Relaxed structures from a DFT study of a regular Al-O bond near the interface of amorphous Al2O3 on amorphous InGa3Zn2O8

They can include metastable forms and reference structures, such as a clean host or a free molecule. Learned potentials proposed many of the starting structures, and made any amorphous part.

A reaction's end (Al52Ga30H2In10O158Zn20), relaxed in HSE06:
272
Lattice="11 0 0 0 11 0 0 0 25.3497" pbc="T T T"
H 9.888 0.764 0.208
Ga 8.344 3.881 0.16
Al 0.671 0.782 0.31
O 7.976 9.317 0.304
In 2.542 3.894 0.443
O 0.391 9.903 0.382
Zn 3.666 0.642 0.694
O 5.623 7.213 0.721
Ga 5.569 5.242 0.948
Zn 8.192 0.818 0.977
Ga 3.516 7.327 0.972
Ga 9.648 9.069 0.98
O 3.716 5.459 1.133
O 5.82 3.2 1.193
O 8.987 5.364 1.178
In -0.001 6.152 1.199
O 1.564 7.646 1.169
O 8.916 2.752 1.601
O 3.05 2.285 1.665
Zn 10.871 2.878 1.794
O 3.316 10.119 1.795
Zn 1.527 9.477 1.999
O 6.557 0.436 2.084
O 0.598 1.069 2.106
O 9.944 7.732 2.347
O 9.178 10.499 2.277
O 0.757 4.479 2.359
Ga 6.044 2.084 2.605
O 6.021 5.502 2.783
Zn 8.345 6.402 2.759
O 3.966 7.804 2.766
O 7.296 7.987 3.08
Zn 8.589 3.688 3.259
Ga 5.66 7.283 3.316
Ga 10.431 0.311 3.361
Ga 2.79 1.966 3.432
In 7.361 10.006 3.388
Ga 3.901 9.877 3.501
O 0.483 9.735 3.691
O 4.66 2.502 3.844
Zn 4.798 4.543 3.889
O 1.012 6.715 3.946
O 7.275 2.433 3.967
Ga 10.732 8.011 4.014
Ga 1.299 4.815 4.096
O 2.922 0.346 4.204
O 8.698 5.227 4.309
Zn 2.865 7.126 4.32
O 10.031 1.818 4.384
O 5.509 9.774 4.352
O 1.798 2.964 4.564
O 3.153 5.205 4.685
O 3.068 8.894 5.047
O 8.655 10.654 4.964
Ga 8.308 1.5 5.242
O 5.239 7.21 5.154
Zn 1.712 10.281 5.21
Ga 5.487 2.424 5.552
O 5.904 4.237 5.615
O 10.008 7.967 5.663
O 0.547 4.686 5.837
Zn 10.667 2.94 5.928
Ga 4.746 8.839 5.973
O 6.654 1.143 6.144
In 7.794 4.972 6.215
Zn 4.804 5.842 6.397
O 8.729 2.855 6.536
In 2.456 3.833 6.519
Zn 10.757 6.303 6.634
O 4.055 2.424 6.734
In 9.088 9.528 6.71
O 0.594 10.268 6.722
O 4.576 10.428 6.982
O 7.059 9.135 7.203
Ga 6.339 10.81 7.427
O 0.954 2.473 7.47
O 9.185 5.684 7.483
O 1.323 7.052 7.513
O 3.63 5.075 7.733
O 6.304 5.984 7.655
Zn 1.468 0.601 7.787
O 4.242 8.028 7.773
Ga 0.848 8.739 7.826
O 8.793 0.22 8.108
Ga 4.43 1.902 8.445
In 8.023 2.218 8.511
O 10.097 8.837 8.488
Ga 3.87 9.762 8.638
O 6.114 1.169 8.723
Zn 2.885 6.687 8.709
In 6.167 7.796 8.786
O 3.141 0.706 8.865
Ga 5.429 4.814 8.943
O 2.057 9.48 8.942
O 7.106 3.985 9.107
Ga 0.36 2.735 9.239
Zn 8.759 5.127 9.261
O 9.641 3.207 9.553
O 4.462 3.283 9.646
O 5.493 9.699 9.61
O 0.245 0.853 9.692
Ga 9.57 10.939 9.808
O 1.587 3.954 9.864
Ga 9.486 7.905 9.944
O 4.843 6.284 9.961
O 7.773 7.29 9.974
Zn 1.938 0.028 10.361
O 10.063 6.234 10.378
Zn 6.282 0.24 10.579
O 8.206 1.018 10.583
O 2.12 6.897 10.659
Ga 3.066 3.338 10.831
O 9.765 9.473 11.004
In 0.723 5.399 11.212
O 2.99 9.788 11.356
O 2.421 1.739 11.502
In 9.139 2.607 11.694
Zn 7.806 6.308 11.755
Ga 4.403 6.363 11.758
Ga 2.188 8.279 11.912
O 3.551 4.653 12.041
O 5.31 1.025 12.073
O 10.959 3.556 12.073
O 8.164 4.453 12.15
O 6.045 6.917 12.406
Zn 3.677 0.143 12.544
O 10.282 1.064 12.82
Ga 1.06 1.534 12.795
Ga 9.836 9.098 12.863
O 3.477 7.454 12.995
O 8.477 7.84 12.971
O 0.613 8.326 12.996
O 0.662 5.649 13.309
Ga 6.182 1.86 13.416
O 1.964 0.056 13.504
Ga 6.718 8.236 13.545
O 8.023 2.11 13.62
O 5.98 3.662 13.711
Al 0.129 4.068 13.838
Zn 4.106 4.142 13.777
Al 7.811 4.09 13.841
O 6.547 10.029 13.786
O 1.347 2.797 14.038
Al 0.709 7.07 14.286
O 9.699 10.022 14.448
Ga 9.438 0.942 14.577
O 9.519 4.045 14.6
O 7.482 5.604 14.803
Al 3.742 7.498 14.827
O 4.198 5.706 15.03
O 5.509 1.356 15.117
O 5.765 7.611 15.102
O 3.396 9.305 15.083
Al 2.026 10.471 15.134
O 2.094 6.818 15.288
O 10.333 7.283 15.327
Al 6.472 10.84 15.317
O 3.298 3.439 15.507
Al 5.87 5.792 15.64
Al 8.775 6.492 15.719
Al 1.476 2.519 15.811
O 8.06 0.388 15.9
O 10.541 1.922 15.873
O 0.828 4.302 15.882
Al 2.533 5.136 15.863
O 2.289 0.958 16.031
Al 9.964 8.992 15.956
O 0.705 9.641 16.008
Al 4.807 2.709 16.15
O 8.277 8.21 16.078
Al 9.844 3.585 16.381
O 5.836 4.131 16.502
O 5.761 9.802 16.525
Al 6.617 8.215 16.736
Al 4.095 9.354 16.728
O 9.03 5.201 16.938
O 8.145 2.896 16.954
O 4.08 7.646 17.016
O 6.721 6.38 17.186
Al 7.363 4.441 17.372
Al 8.028 1.234 17.456
O 4.344 1.934 17.622
O 2.632 5.306 17.609
O 2.937 10.199 17.619
Al 1.189 9.63 17.736
O 1.605 2.581 17.756
Al 2.722 1.026 17.881
O 10.235 9.126 18.036
Al 2.905 6.982 18.142
O 10.393 3.487 18.198
O 1.452 7.974 18.223
O 6.6 0.645 18.31
Al 1.251 4.344 18.333
O 0.973 0.227 18.534
O 9.433 0.832 18.452
Al 10.995 1.816 18.52
O 6.933 8.556 18.459
O 0.192 5.747 18.578
Al 7.326 6.851 18.931
Al 9.541 5.08 18.957
Al 10.827 7.447 18.953
O 7.594 4.803 19.094
O 9.072 6.889 19.096
Al 5.161 1.573 19.155
Al 9.512 10.253 19.28
Al 6.449 10.088 19.359
O 3.425 0.948 19.643
O 4.804 9.373 19.635
O 3.496 6.821 19.778
O 5.948 2.969 20.048
O 1.945 4.248 20.064
O 6.006 6.457 20.054
O 0.556 1.888 20.233
O 8.033 10.123 20.212
Al 1.108 0.149 20.426
Al 6.193 4.736 20.519
O 5.731 0.505 20.571
Al 4.972 7.85 20.619
O 2.209 9.732 20.565
O 10.569 10.27 20.646
O 9.885 4.718 20.678
O 0.284 7.496 20.67
Al 3.87 10.501 20.663
Al 2.999 5.499 20.812
Al 1.377 3.025 21.238
Al 6.538 1.899 21.381
O 4.42 4.618 21.395
Al 0.127 5.839 21.546
Al 1.842 8.137 21.512
O 6.323 8.58 21.587
O 8.204 2.436 21.85
O 1.876 6.246 21.936
O 3.683 8.197 21.887
Al 7.673 9.569 21.869
O 7.245 4.942 22.02
Al 8.936 4.287 22.139
O 1.088 0.347 22.243
O 2.74 2.43 22.267
O 0.509 3.956 22.416
Al 10.707 10.081 22.419
O 3.978 10.921 22.484
O 9.179 8.99 22.628
Al 4.168 3.408 22.665
O 7.089 0.102 22.785
O 5.663 2.486 22.803
O 9.84 6.037 22.76
O 0.907 8.812 23.019
Al 2.529 0.796 23.058
O 9.754 0.435 23.332
Al 8.282 1.418 23.28
Al 6.636 5.819 23.444
O 5.058 6.405 23.44
Al 4.327 7.948 23.483
Al 5.436 10.818 23.536
Al 9.327 7.478 23.562
O 9.346 3.761 23.909
Al 0.111 3.884 24.092
O 7.658 7.134 24.055
O 5.504 9.164 24.16
H 9.886 0.397 24.322
O 4.098 3.517 24.42
O 3.002 8.082 24.648
O 2.18 0.568 24.741
O 7.561 2.033 24.774
Al 5.731 2.612 24.757
O 6.697 4.634 24.822
Al 1.173 8.412 24.776
O 5.13 0.913 24.859
O 0.981 5.111 24.996
O 10.395 7.724 24.981
Al 6.712 8.248 25.116
O 0.589 2.576 25.214
